Relaxed surfaces of LaSi2 (I41/amd)

Miller indices refer to the conventional cell with roughly a = 4.4 Å, c = 13.6 Å. A slab's termination, or an adsorbate's site, needn't be the most stable one. Unless it was free, the lattice is the bulk crystal's, which may come from another functional.

A (001) slab with La beyond the crystal's formula (8 La and 14 Si atoms), relaxed in r2SCAN:
22
Lattice="6.1955 0 0 0 6.1955 0 0 0 28.222" pbc="T T F"
Si 2.336 2.336 7.891
La 5.426 2.326 8.965
La 2.326 5.426 8.965
Si 5.42 5.42 10.007
Si 2.313 2.313 10.172
Si 3.895 0.761 11.205
Si 0.761 3.895 11.205
La 0.77 0.77 12.404
La 3.874 3.874 12.412
Si 3.867 0.778 13.562
Si 0.778 3.867 13.562
Si 5.426 2.32 14.66
Si 2.32 5.426 14.66
La 2.328 2.328 15.818
La 5.419 5.419 15.81
Si 5.398 2.337 17.017
Si 2.337 5.398 17.017
Si 0.785 0.785 18.05
Si 3.873 3.873 18.215
La 3.867 0.772 19.257
La 0.772 3.867 19.257
Si 0.762 0.762 20.331

A (001) slab with La beyond the crystal's formula (5 La and 8 Si atoms), relaxed in r2SCAN:
13
Lattice="4.3809 0 0 0 4.3809 0 0 0 29.3066" pbc="T T F"
La 0 1.095 7.982
Si 2.19 3.286 8.794
Si 2.19 1.095 10.019
La 0 3.286 11.198
Si 2.19 1.095 12.4
Si 0 1.095 13.485
La 2.19 3.286 14.653
Si 0 1.095 15.822
Si 0 3.286 16.907
La 2.19 1.095 18.108
Si 0 3.286 19.287
Si 2.19 3.286 20.512
La 0 1.095 21.324

A (001) slab (4 La and 8 Si atoms), relaxed in r2SCAN:
12
Lattice="4.3809 0 0 0 4.3809 0 0 0 28.222" pbc="T T F"
Si 0 3.286 7.86
La 2.19 1.095 8.779
Si 0 3.286 10.119
Si 2.19 3.286 11.217
La 0 1.095 12.428
Si 2.19 3.286 13.561
Si 2.19 1.095 14.661
La 0 3.286 15.794
Si 2.19 1.095 17.005
Si 0 1.095 18.103
La 2.19 3.286 19.443
Si 0 1.095 20.362
